Relaxed surfaces of MnBe2 (P63/mmc)

Miller indices refer to the conventional cell with roughly a = 4.2 Å, c = 6.8 Å. A slab's termination, or an adsorbate's site, needn't be the most stable one. Unless it was free, the lattice is the bulk crystal's, which may come from another functional.

A (0001) slab (32 Be and 16 Mn atoms), relaxed in r2SCAN with the first 16 atoms held:
48
Lattice="4.2658 0 0 0 7.5411 0 0 0 26.9179" pbc="T T F"
Be 0 0 11.065
Be 2.133 3.771 11.065
Mn 0 2.501 11.504
Mn 2.133 6.272 11.504
Be 1.085 0.632 12.807
Be 3.181 0.632 12.807
Be 2.133 2.511 12.807
Be 1.048 4.403 12.807
Be 3.217 4.403 12.807
Be 0 6.281 12.807
Mn 0 2.501 14.111
Mn 2.133 6.272 14.111
Be 0 0 14.55
Be 2.133 3.771 14.55
Mn 2.133 1.269 14.989
Mn 0 5.04 14.989
Mn 0 2.499 7.126
Mn 2.133 6.27 7.126
Be 0 0.031 7.541
Be 2.133 3.802 7.541
Mn 2.133 1.249 8.007
Mn 0 5.019 8.007
Be 0 1.26 9.334
Be 1.059 3.142 9.314
Be 3.207 3.142 9.314
Be 2.133 5.03 9.334
Be 1.074 6.913 9.314
Be 3.192 6.913 9.314
Mn 2.133 1.272 10.643
Mn 0 5.042 10.643
Be 0 1.271 16.305
Be 1.048 3.134 16.297
Be 3.218 3.134 16.297
Be 2.133 5.042 16.305
Be 1.085 6.905 16.297
Be 3.181 6.905 16.297
Mn 2.133 1.27 17.582
Mn 0 5.041 17.582
Be 2.133 3.754 17.995
Be 0 7.525 17.995
Mn 0 2.505 18.56
Mn 2.133 6.276 18.56
Be 1.081 0.638 19.622
Be 3.185 0.638 19.622
Be 1.052 4.409 19.622
Be 3.214 4.409 19.622
Be 2.133 2.509 19.67
Be 0 6.28 19.67

A (10-10) slab (32 Be and 16 Mn atoms), relaxed in r2SCAN with the first 19 atoms held:
48
Lattice="4.2658 0 0 0 6.9706 0 0 0 28.7347" pbc="T T F"
Be 2.133 0 11.543
Be 2.133 3.485 11.543
Be 1.048 5.228 12.175
Be 3.217 5.228 12.175
Mn 0 0.439 12.812
Be 2.133 1.743 12.802
Mn 0 3.046 12.812
Mn 2.133 3.925 14.044
Mn 2.133 6.531 14.044
Be 0 5.228 14.054
Be 1.085 1.743 14.681
Be 3.181 1.743 14.681
Be 0 0 15.313
Be 0 3.485 15.313
Be 1.085 5.228 15.945
Be 3.181 5.228 15.945
Mn 2.133 0.439 16.582
Be 0 1.743 16.573
Mn 2.133 3.046 16.582
Be 1.067 1.743 7.306
Be 3.198 1.743 7.306
Be 0 3.51 7.853
Be 0 6.948 7.851
Be 1.069 5.229 8.463
Be 3.197 5.229 8.463
Mn 2.133 0.423 8.977
Mn 2.133 3.063 8.977
Be 0 1.743 9.103
Mn 0 3.917 10.291
Be 2.133 5.228 10.276
Mn 0 6.539 10.291
Be 1.053 1.743 10.922
Be 3.212 1.743 10.922
Mn 0 3.925 17.807
Be 2.133 5.228 17.814
Mn 0 6.53 17.807
Be 1.041 1.742 18.459
Be 3.224 1.742 18.459
Be 2.133 0.013 19.07
Be 2.133 3.471 19.07
Be 1.042 5.227 19.667
Be 3.224 5.227 19.667
Mn 0 0.441 20.37
Be 2.133 1.742 20.394
Mn 0 3.043 20.37
Mn 2.133 3.937 21.531
Be 0 5.227 21.541
Mn 2.133 6.517 21.531

A (11-20) slab (48 Be and 24 Mn atoms), relaxed in r2SCAN with the first 24 atoms held:
72
Lattice="6.9706 0 0 0 7.5411 0 0 0 26.029" pbc="T T F"
Mn 0.439 1.269 11.406
Mn 3.046 1.269 11.406
Be 5.228 2.511 11.406
Be 0 3.771 11.406
Be 3.485 3.771 11.406
Be 1.743 5.03 11.406
Mn 3.925 6.272 11.406
Mn 6.531 6.272 11.406
Be 5.228 0.632 12.454
Be 1.743 3.138 12.49
Be 5.228 4.403 12.49
Be 1.743 6.909 12.454
Be 0 0 13.539
Be 3.485 0 13.539
Be 1.743 1.26 13.539
Mn 3.925 2.501 13.539
Mn 6.531 2.501 13.539
Mn 0.439 5.04 13.539
Mn 3.046 5.04 13.539
Be 5.228 6.281 13.539
Be 5.228 0.632 14.623
Be 1.743 3.138 14.587
Be 5.228 4.403 14.587
Be 1.743 6.909 14.623
Mn 0.424 1.32 7.201
Mn 3.061 1.32 7.201
Be 5.228 2.533 7.211
Be 1.743 5.008 7.211
Mn 3.909 6.222 7.201
Mn 6.546 6.222 7.201
Be 0 3.771 7.253
Be 3.485 3.771 7.253
Be 5.228 0.604 8.126
Be 1.743 6.937 8.126
Be 1.743 3.17 8.259
Be 5.228 4.371 8.259
Be 0 0 9.287
Be 3.485 0 9.287
Be 1.743 1.267 9.303
Mn 3.915 2.517 9.28
Mn 6.541 2.517 9.28
Mn 0.43 5.024 9.28
Mn 3.055 5.024 9.28
Be 5.228 6.274 9.303
Be 5.228 0.653 10.339
Be 1.743 3.141 10.338
Be 5.228 4.4 10.338
Be 1.743 6.888 10.339
Mn 0.444 1.264 15.675
Mn 3.042 1.264 15.675
Be 5.228 2.501 15.671
Be 0 3.771 15.678
Be 3.485 3.771 15.679
Be 1.743 5.041 15.671
Mn 3.929 6.278 15.675
Mn 6.527 6.278 15.675
Be 5.228 0.604 16.703
Be 1.743 6.937 16.703
Be 1.743 3.113 16.756
Be 5.228 4.428 16.756
Be 0 0 17.778
Be 3.485 0 17.778
Mn 3.887 2.493 17.792
Mn 6.569 2.493 17.792
Mn 0.401 5.048 17.792
Mn 3.084 5.048 17.792
Be 1.743 1.27 17.867
Be 5.228 6.271 17.867
Be 5.228 0.797 18.777
Be 1.743 3.352 18.808
Be 5.228 4.189 18.808
Be 1.743 6.744 18.777

A (20-21) slab (96 Be and 48 Mn atoms), relaxed in r2SCAN:
144
Lattice="8.664 0 0 -2.1003 14.4271 0 0 0 25.0435" pbc="T T F"
Be 0.04 0.05 7.29
Mn 2.195 3.229 7.577
Mn 6.515 3.227 7.569
Be 4.363 1.933 7.921
Be 0.032 2.025 7.918
Mn 0.068 6.938 7.867
Mn 4.396 6.941 7.865
Be 1.174 9.197 7.931
Be 5.504 9.186 7.934
Be -0.953 9.208 7.968
Be 3.381 9.215 7.963
Be 2.267 11.092 8.136
Be 6.598 11.082 8.126
Mn 2.136 0.726 8.249
Be 2.24 5.619 8.173
Be 6.575 5.623 8.172
Be -0.996 12.914 8.193
Be 3.334 12.949 8.214
Be 5.521 12.927 8.237
Be 1.183 12.957 8.237
Mn 6.542 0.732 8.264
Mn 4.398 4.382 8.536
Mn 0.065 4.397 8.556
Be 2.258 7.658 8.912
Be 6.589 7.657 8.918
Mn 0.072 10.963 9.243
Mn 4.406 10.96 9.249
Mn 4.388 0.222 9.641
Mn 0.06 0.235 9.668
Be 3.325 2.447 9.679
Be 1.126 2.476 9.718
Be 5.469 2.459 9.7
Be 7.664 2.469 9.702
Be 2.251 9.688 9.696
Be 6.582 9.683 9.696
Be 2.24 4.308 9.863
Be 6.566 4.311 9.866
Be 1.167 6.149 9.999
Be 3.341 6.147 9.978
Be 5.498 6.148 9.996
Be 7.67 6.15 9.985
Mn 0.085 8.43 10.028
Mn 4.417 8.43 10.028
Be 0.104 13.371 9.954
Be 4.453 13.374 9.957
Mn 2.278 12.14 10.299
Mn 6.613 12.128 10.307
Be 2.226 0.951 10.748
Be 6.571 0.95 10.752
Mn 0.081 4.211 11.164
Mn 4.42 4.204 11.153
Mn 2.289 7.905 11.442
Mn 6.621 7.906 11.447
Be 2.257 2.961 11.509
Be 6.587 2.961 11.507
Be -0.964 10.182 11.454
Be 1.214 10.174 11.452
Be 3.363 10.181 11.456
Be 5.546 10.17 11.452
Be 0.127 12.017 11.606
Be 4.462 12.016 11.609
Mn 0.077 1.701 11.824
Mn 4.404 1.688 11.811
Be 0.122 6.638 11.763
Be 4.455 6.636 11.762
Be -0.96 13.856 11.773
Be 1.224 13.856 11.767
Be 3.372 13.855 11.767
Be 5.561 13.852 11.771
Mn 2.293 5.383 12.122
Mn 6.618 5.381 12.122
Be 0.134 8.649 12.524
Be 4.461 8.645 12.52
Mn 2.302 11.911 12.922
Mn 6.641 11.913 12.922
Mn 2.291 1.178 13.232
Mn 6.618 1.165 13.22
Be 1.223 3.439 13.277
Be 3.371 3.438 13.276
Be 5.555 3.437 13.271
Be 7.698 3.442 13.272
Be 0.14 10.658 13.282
Be 4.473 10.656 13.281
Be 0.133 5.277 13.435
Be 4.468 5.277 13.437
Be -1.992 14.332 13.537
Be 2.338 14.333 13.534
Be -0.951 7.124 13.592
Be 1.232 7.112 13.587
Be 3.381 7.12 13.592
Be 5.559 7.112 13.589
Mn 2.306 9.388 13.601
Mn 6.638 9.387 13.596
Mn 0.175 13.09 13.89
Mn 4.514 13.082 13.879
Be 0.124 1.916 14.292
Be 4.469 1.916 14.295
Mn 2.317 5.153 14.745
Mn 6.646 5.165 14.737
Mn 0.177 8.864 15.016
Mn 4.51 8.864 15.015
Be -0.903 11.146 15.047
Be 3.428 11.145 15.045
Be 0.142 3.92 15.086
Be 4.491 3.923 15.09
Be 1.254 11.147 15.065
Be 5.589 11.144 15.058
Be 2.355 12.986 15.18
Be 6.693 12.982 15.178
Be 1.226 0.408 15.344
Be 5.57 0.391 15.326
Be 7.695 0.398 15.342
Be 2.344 7.606 15.348
Be 6.677 7.611 15.347
Be 3.37 0.42 15.364
Mn 2.307 2.644 15.403
Mn 6.636 2.632 15.376
Mn 0.189 6.333 15.794
Mn 4.523 6.331 15.8
Be 2.337 9.636 16.131
Be 6.67 9.636 16.125
Mn 0.197 12.912 16.508
Mn 4.53 12.897 16.488
Mn 0.154 2.134 16.78
Mn 4.559 2.141 16.795
Be 1.261 4.345 16.829
Be 3.412 4.337 16.807
Be 7.737 4.367 16.806
Be 5.591 4.379 16.851
Be 2.328 6.202 16.907
Be 6.661 6.211 16.917
Be 2.355 11.674 16.871
Be 6.684 11.671 16.872
Be 6.663 0.842 17.126
Be 2.332 0.934 17.122
Be -0.909 8.108 17.11
Be 1.214 8.078 17.081
Be 3.421 8.097 17.113
Be 5.548 8.086 17.075
Mn 0.199 10.352 17.178
Mn 4.528 10.356 17.176
Mn -1.92 14.067 17.474
Mn 2.4 14.065 17.466
Be 6.655 2.817 17.754

A (10-11) slab (64 Be and 32 Mn atoms, net moment 0.5 μB), relaxed in r2SCAN with the first 34 atoms held:
96
Lattice="8.1723 0 0 2.2267 8.373 0 0 0 27.3881" pbc="T T F"
Be 8.178 1.309 11.447
Be 8.744 3.415 11.436
Be 9.291 5.496 11.447
Be 9.858 7.602 11.436
Mn 2.98 3.883 11.933
Mn 4.094 8.069 11.933
Mn 5.953 0.806 12.469
Be 3.545 1.486 12.525
Mn 7.066 4.992 12.469
Be 4.658 5.672 12.525
Be 1.492 2.048 12.814
Be 2.606 6.235 12.814
Be 7.612 2.611 13.102
Be 8.725 6.798 13.102
Mn 5.204 3.291 13.159
Mn 6.317 7.478 13.159
Mn 8.176 0.214 13.694
Mn 9.29 4.401 13.694
Be 2.413 0.682 14.191
Be 2.979 2.788 14.18
Be 3.526 4.868 14.191
Be 4.092 6.974 14.18
Be 4.465 1.258 14.452
Be 5.578 5.444 14.452
Be 6.518 1.834 14.713
Be 7.065 3.915 14.724
Be 7.631 6.02 14.713
Be 8.178 8.101 14.724
Mn 0.754 2.301 15.21
Mn 1.867 6.488 15.21
Mn 4.84 3.411 15.746
Mn 5.953 7.598 15.746
Be 2.431 4.091 15.802
Be 3.545 8.278 15.802
Mn 5.573 7.564 7.192
Be 6.294 1.766 7.725
Be 7.432 5.967 7.698
Be 7.952 8.106 7.739
Be 6.892 3.913 7.766
Be 7.776 0.254 8.009
Be 8.9 4.479 8.026
Be 1.726 0.828 8.204
Be 2.236 2.904 8.228
Be 3.35 7.095 8.214
Be 2.785 5.066 8.265
Mn 5.187 5.462 8.648
Mn 4.085 1.305 8.691
Mn 8.172 2.391 9.096
Mn 9.299 6.577 9.126
Be 5.773 3.076 9.263
Be 6.907 7.257 9.29
Be 3.723 3.648 9.559
Be 4.836 7.825 9.588
Be 0.559 0.006 9.839
Be 1.671 4.192 9.847
Mn 6.322 0.673 9.894
Mn 7.436 4.877 9.893
Mn 2.229 1.796 10.423
Mn 3.339 5.991 10.435
Be 4.1 0.183 10.929
Be 4.652 2.269 10.923
Be 5.212 4.371 10.902
Be 5.763 6.455 10.929
Be 6.701 2.836 11.174
Be 7.81 7.023 11.19
Be 7.431 0.465 16.08
Be 8.547 4.654 16.085
Be 5.38 1.033 16.391
Mn 2.984 1.707 16.429
Be 6.501 5.208 16.371
Mn 4.089 5.891 16.418
Mn 7.062 2.819 16.999
Mn 8.173 7.009 16.994
Be 0.744 1.209 17.444
Be 1.855 5.396 17.448
Be 1.282 3.278 17.455
Be 2.399 7.462 17.457
Be 3.358 3.842 17.706
Be 4.473 8.053 17.721
Be 5.395 4.414 17.947
Be 4.285 0.24 18.011
Be 4.841 2.321 18.022
Be 5.958 6.507 17.971
Mn 6.685 0.721 18.507
Mn 7.809 4.897 18.476
Mn 2.605 1.82 19.021
Mn 3.708 6.004 18.998
Be 8.365 2.51 19.094
Be 9.464 6.685 19.086
Be 6.375 3.116 19.31
Be 7.443 7.19 19.344
Be 4.253 3.673 19.627
Be 5.348 7.727 19.635
Mn 0.743 0.101 19.706
Mn 1.841 4.311 19.696
Mn 5.953 5.404 20.207

A (11-22) slab (48 Be and 24 Mn atoms), relaxed in r2SCAN:
72
Lattice="7.5411 0 0 0 8.1723 0 0 0 25.1956" pbc="T T F"
Be 1.254 0.771 7.245
Mn 6.249 3.711 7.834
Mn 5.055 7.805 7.811
Be 3.136 1.275 8.027
Be 6.951 1.311 8.082
Be 3.741 3.392 8.116
Be 0.712 5.344 8.073
Be 4.351 5.379 8.093
Be 0.041 7.451 8.114
Mn 1.292 2.945 8.307
Mn 2.472 7.083 8.297
Be 5.04 1.849 8.937
Be 6.284 5.944 8.924
Mn 2.503 4.826 9.629
Mn 1.263 0.741 9.674
Be 3.773 0.383 9.884
Be 3.145 2.417 9.889
Be 6.896 2.382 9.878
Be 0.011 4.447 9.878
Be 0.633 6.499 9.9
Be 4.388 6.485 9.851
Mn 5.022 4.1 10.082
Mn 6.281 8.167 10.082
Be 1.262 2.969 10.804
Be 2.508 7.059 10.804
Mn 6.274 5.939 11.447
Mn 5.042 1.857 11.464
Be 7.539 1.483 11.7
Be 3.139 3.518 11.669
Be 6.898 3.534 11.699
Be 3.764 5.571 11.687
Be 0.638 7.594 11.684
Be 4.412 7.627 11.695
Mn 2.511 1.115 11.921
Mn 1.263 5.185 11.911
Be 5.024 4.085 12.6
Be 6.288 8.162 12.596
Mn 1.259 2.96 13.275
Mn 2.508 7.061 13.284
Be 4.413 0.54 13.496
Be 0.631 0.556 13.526
Be 3.773 2.592 13.495
Be 6.9 4.619 13.5
Be 3.132 4.652 13.512
Be 0.007 6.676 13.508
Mn 6.269 2.218 13.732
Mn 5.038 6.308 13.748
Be 2.509 1.105 14.392
Be 1.263 5.188 14.392
Mn 5.031 4.08 15.114
Mn 6.29 8.146 15.114
Be 0.626 1.658 15.306
Be 4.416 1.692 15.318
Be 7.539 3.692 15.311
Be 3.137 5.748 15.296
Be 6.924 5.762 15.344
Be 3.76 7.799 15.318
Mn 2.507 3.333 15.521
Mn 1.268 7.421 15.566
Be 6.272 2.226 16.259
Be 5.028 6.303 16.271
Mn 2.479 1.129 16.888
Mn 1.299 5.164 16.899
Be 0.029 0.682 17.079
Be 4.361 2.763 17.114
Be 3.73 4.796 17.081
Be 3.059 6.903 17.122
Be 6.961 6.867 17.102
Be 0.634 2.799 17.168
Mn 5.062 0.363 17.362
Mn 6.257 4.442 17.385
Be 2.517 3.303 17.95

A (10-13) slab (96 Be and 48 Mn atoms), relaxed in r2SCAN with the first 52 atoms held:
144
Lattice="8.664 0 0 2.3632 13.14 0 0 0 25.5674" pbc="T T F"
Be 4.48 8.283 10.549
Be 8.812 8.283 10.549
Mn 2.286 5.018 11.079
Mn 6.618 5.018 11.079
Be 3.328 2.749 11.197
Be 7.66 2.749 11.197
Be 1.148 2.759 11.203
Be 5.48 2.759 11.203
Mn 4.387 0.488 11.319
Mn 8.719 0.488 11.319
Be 4.463 6.295 11.36
Be 8.795 6.295 11.36
Mn 4.54 12.102 11.401
Mn 8.872 12.102 11.401
Be 3.447 9.83 11.517
Be 5.599 9.841 11.524
Be 7.779 9.83 11.517
Be 9.931 9.841 11.524
Mn 2.309 7.572 11.641
Mn 6.641 7.572 11.641
Be 4.447 4.306 12.172
Be 8.779 4.306 12.172
Be 2.232 1.299 12.345
Be 6.564 1.299 12.345
Be 2.379 11.431 12.518
Be 6.711 11.431 12.518
Mn 4.518 8.165 13.049
Mn 8.85 8.165 13.049
Be 1.228 5.896 13.166
Be 3.379 5.907 13.173
Be 5.56 5.896 13.166
Be 7.711 5.907 13.173
Mn 2.286 3.635 13.289
Mn 6.618 3.635 13.289
Be 2.363 9.442 13.33
Be 6.695 9.442 13.33
Mn 4.409 2.109 13.371
Mn 8.741 2.109 13.371
Be 3.499 12.988 13.493
Be 5.679 12.978 13.487
Be 7.831 12.988 13.493
Be 10.011 12.978 13.487
Mn 4.54 10.719 13.611
Mn 8.872 10.719 13.611
Be 2.347 7.454 14.141
Be 6.679 7.454 14.141
Be 4.463 4.446 14.315
Be 8.795 4.446 14.315
Be 2.248 1.438 14.488
Be 6.58 1.438 14.488
Mn 2.418 11.313 15.019
Mn 6.75 11.313 15.019
Mn 4.511 11.924 7.127
Mn 8.843 11.924 7.127
Be 3.404 9.602 7.335
Be 5.569 9.597 7.287
Be 7.736 9.602 7.335
Be 9.901 9.597 7.287
Be 4.329 0.156 7.45
Be 8.661 0.156 7.45
Mn 2.305 7.361 7.436
Mn 6.637 7.361 7.436
Mn 4.409 5.766 7.524
Mn 8.741 5.766 7.524
Be 1.161 3.543 7.609
Be 5.493 3.543 7.609
Be 3.357 3.471 7.651
Be 7.689 3.471 7.651
Mn 2.194 1.312 7.795
Mn 6.526 1.312 7.795
Be 2.337 11.19 8.2
Be 6.669 11.19 8.2
Be 4.482 8.127 8.375
Be 8.814 8.127 8.375
Be 2.257 5.135 8.532
Be 6.589 5.135 8.532
Mn 4.41 1.876 9.107
Mn 8.742 1.876 9.107
Be 3.463 12.758 9.232
Be 5.628 12.776 9.242
Be 7.795 12.758 9.232
Be 9.96 12.776 9.242
Mn 4.516 10.48 9.343
Mn 8.848 10.48 9.343
Be 2.243 3.157 9.403
Be 6.575 3.157 9.403
Mn 2.322 8.965 9.426
Mn 6.654 8.965 9.426
Be 1.219 6.685 9.562
Be 3.367 6.698 9.576
Be 5.551 6.685 9.562
Be 7.699 6.698 9.576
Mn 4.4 4.412 9.669
Mn 8.732 4.412 9.669
Be 2.222 1.157 10.232
Be 6.554 1.157 10.232
Be 2.356 11.299 10.358
Be 6.688 11.299 10.358
Be 3.462 9.041 15.113
Be 7.794 9.041 15.113
Be 5.608 9.056 15.125
Be 9.94 9.056 15.125
Mn 4.507 6.777 15.278
Mn 8.839 6.777 15.278
Be 4.598 12.586 15.31
Be 8.93 12.586 15.31
Mn 2.309 5.265 15.355
Mn 6.641 5.265 15.355
Be 1.2 2.983 15.458
Be 3.364 2.994 15.472
Be 5.532 2.983 15.458
Be 7.696 2.994 15.472
Mn 4.408 0.714 15.586
Mn 8.74 0.714 15.586
Be 4.588 10.605 16.094
Be 8.92 10.605 16.094
Be 2.347 7.6 16.247
Be 6.679 7.6 16.247
Be 4.476 4.602 16.474
Be 8.808 4.602 16.474
Mn 2.269 1.29 17
Mn 6.601 1.29 17
Be 3.498 12.164 17.127
Be 7.83 12.164 17.127
Mn 4.519 8.342 17.246
Mn 8.851 8.342 17.246
Mn 2.424 9.952 17.176
Mn 6.756 9.952 17.176
Be 5.685 12.155 17.155
Be 10.017 12.155 17.155
Be 4.463 2.577 17.275
Be 8.795 2.577 17.275
Be 3.406 6.19 17.43
Be 7.738 6.19 17.43
Be 1.251 6.178 17.456
Be 5.583 6.178 17.456
Mn 2.303 3.866 17.588
Mn 6.635 3.866 17.588
Be 4.372 0.671 17.976
Be 8.704 0.671 17.976
Be 4.677 10.434 18.175
Be 9.009 10.434 18.175
Be 2.255 7.945 18.302
Be 6.587 7.945 18.302

A (11-21) slab (80 Be and 40 Mn atoms, net moment 1.5 μB), relaxed in r2SCAN:
120
Lattice="7.5411 0 0 0 14.5792 0 0 0 24.4777" pbc="T T F"
Be 3.214 5.811 7.269
Be 6.29 9.642 7.265
Be 6.914 13.036 7.256
Mn 6.215 1.024 7.542
Mn 2.478 8.316 7.53
Be 0.016 7.97 7.749
Mn 1.252 0.159 7.791
Be 3.788 0.687 7.782
Mn 5.06 7.505 7.775
Be 4.312 2.696 8.127
Be 4.407 9.868 8.142
Be 5.011 13.521 8.148
Be 0.712 2.548 8.17
Be 1.269 6.241 8.161
Be 0.597 9.956 8.173
Mn 5.039 4.995 8.556
Mn 1.264 12.266 8.556
Be 0.044 4.583 8.722
Be 3.78 11.878 8.733
Mn 2.473 4.196 8.843
Mn 6.201 11.467 8.825
Be 6.278 2.939 9.129
Be 3.133 6.546 9.196
Be 6.946 6.557 9.198
Be 2.5 10.212 9.164
Be 3.149 13.842 9.187
Be 6.88 13.81 9.179
Mn 2.509 1.662 9.533
Mn 6.289 8.949 9.571
Be 7.53 1.241 9.696
Be 3.758 8.54 9.714
Mn 5.015 0.843 9.81
Mn 1.263 8.123 9.814
Be 0.647 3.216 10.213
Be 4.394 3.225 10.169
Be 5.056 6.879 10.216
Be 0.629 10.506 10.185
Be 4.395 10.508 10.22
Be 1.273 14.157 10.217
Mn 1.274 5.625 10.587
Mn 5.036 12.915 10.571
Be 3.776 5.214 10.741
Be 7.53 12.489 10.724
Mn 6.294 4.784 10.82
Mn 2.518 12.079 10.832
Be 2.516 3.531 11.235
Be 3.133 7.197 11.241
Be 6.914 7.173 11.21
Be 6.276 10.819 11.229
Be 3.141 14.468 11.195
Be 6.898 14.475 11.23
Mn 6.276 2.292 11.577
Mn 2.498 9.581 11.604
Be 3.777 1.872 11.722
Be 0.007 9.163 11.74
Mn 1.277 1.449 11.856
Mn 5.038 8.742 11.867
Be 5.025 0.205 12.238
Be 0.643 3.843 12.223
Be 1.255 7.497 12.239
Be 4.405 11.131 12.222
Be 4.414 3.858 12.255
Be 0.635 11.15 12.256
Mn 5.047 6.252 12.622
Mn 1.267 13.539 12.61
Be 3.778 13.117 12.738
Be 0.007 5.83 12.756
Mn 2.505 5.41 12.901
Mn 6.269 12.699 12.873
Be 6.903 0.505 13.237
Be 6.286 4.17 13.243
Be 3.128 7.805 13.248
Be 2.505 11.461 13.248
Be 3.143 0.528 13.268
Be 6.912 7.812 13.283
Mn 6.289 10.201 13.645
Be 0.005 2.488 13.737
Mn 2.523 2.918 13.658
Be 3.759 9.792 13.754
Mn 5.044 2.076 13.89
Mn 1.266 9.366 13.907
Be 1.286 0.823 14.262
Be 0.623 4.476 14.309
Be 4.417 4.486 14.265
Be 5.044 8.123 14.26
Be 0.624 11.772 14.258
Be 4.4 11.774 14.293
Mn 1.244 6.858 14.668
Mn 5.034 14.157 14.664
Be 3.759 6.461 14.782
Be 7.528 13.74 14.764
Mn 6.28 6.039 14.945
Mn 2.519 13.332 14.907
Be 3.175 1.145 15.28
Be 6.904 1.155 15.281
Be 2.508 4.763 15.348
Be 6.92 8.439 15.291
Be 3.11 8.47 15.298
Be 6.271 12.069 15.314
Mn 6.243 3.505 15.635
Be 0.01 10.403 15.745
Mn 2.431 10.814 15.653
Be 3.814 3.119 15.756
Mn 1.268 2.706 15.921
Mn 5.035 10.014 15.922
Be 5.039 1.46 16.317
Be 4.482 5.153 16.308
Be 1.24 8.76 16.329
Be 4.367 12.325 16.305
Be 0.637 12.413 16.336
Be 0.542 5.005 16.351
Mn 1.289 0.196 16.702
Be 0.018 7.014 16.695
Mn 5.023 7.542 16.687
Be 3.786 14.311 16.729
Mn 2.444 6.678 16.936
Mn 6.248 13.965 16.948
Be 6.984 1.89 17.208
Be 3.143 9.245 17.222
Be 2.52 12.638 17.212
